Relaxed crystal structures

WSe2 (P63/mmc), relaxed in PBE:
{"group": "P6_3/mmc", "cell": {"a": 3.321, "c": 15.256}, "sites": [["W", "2c", "1/3", "2/3", 0.25], ["Se", "4f", "1/3", "2/3", 0.64]]}

WSe2 (C2/m), relaxed in PBE:
{"group": "C2/m", "cell": {"a": 15.868, "b": 3.307, "c": 5.95, "beta": 102.97}, "sites": [["W", "4i", 0.2443, 0, 0.8072], ["Se", "4i", 0.3724, 0, 0.1565], ["Se", "4i", 0.1594, 0, 0.369]]}

WSe2 (R3m), relaxed in PBE:
{"group": "R3m", "cell": {"a": 3.321, "c": 23.231}, "sites": [["W", "3a", 0, 0, 0], ["Se", "3a", 0, 0, 0.2611], ["Se", "3a", 0, 0, 0.4056]]}

WSe2 (P31m), relaxed in PBE:
{"group": "P31m", "cell": {"a": 5.843, "c": 7.626}, "sites": [["W", "3c", 0.389, 0, 0.5], ["Se", "1a", 0, 0, 0.6644], ["Se", "2b", "1/3", "2/3", 0.7327], ["Se", "3c", 0.6872, 0, 0.2785]]}

WSe2 (P3m1), relaxed in PBE:
{"group": "P3m1", "cell": {"a": 6.733, "c": 7.595}, "sites": [["W", "1a", 0, 0, 0.5], ["W", "3d", 0.5275, 0.4725, 0.494], ["Se", "1c", "2/3", "1/3", 0.75], ["Se", "3d", 0.1705, 0.8295, 0.7012], ["Se", "1b", "1/3", "2/3", 0.3126], ["Se", "3d", 0.8351, 0.1649, 0.2633]]}

WSe2 (Pnma), relaxed in PBE:
{"group": "Pnma", "cell": {"a": 5.951, "b": 3.306, "c": 15.259}, "sites": [["W", "4c", 0.1894, 0.25, 0.0057], ["Se", "4c", 0.0767, 0.25, 0.4082], ["Se", "4c", 0.4168, 0.25, 0.624]]}
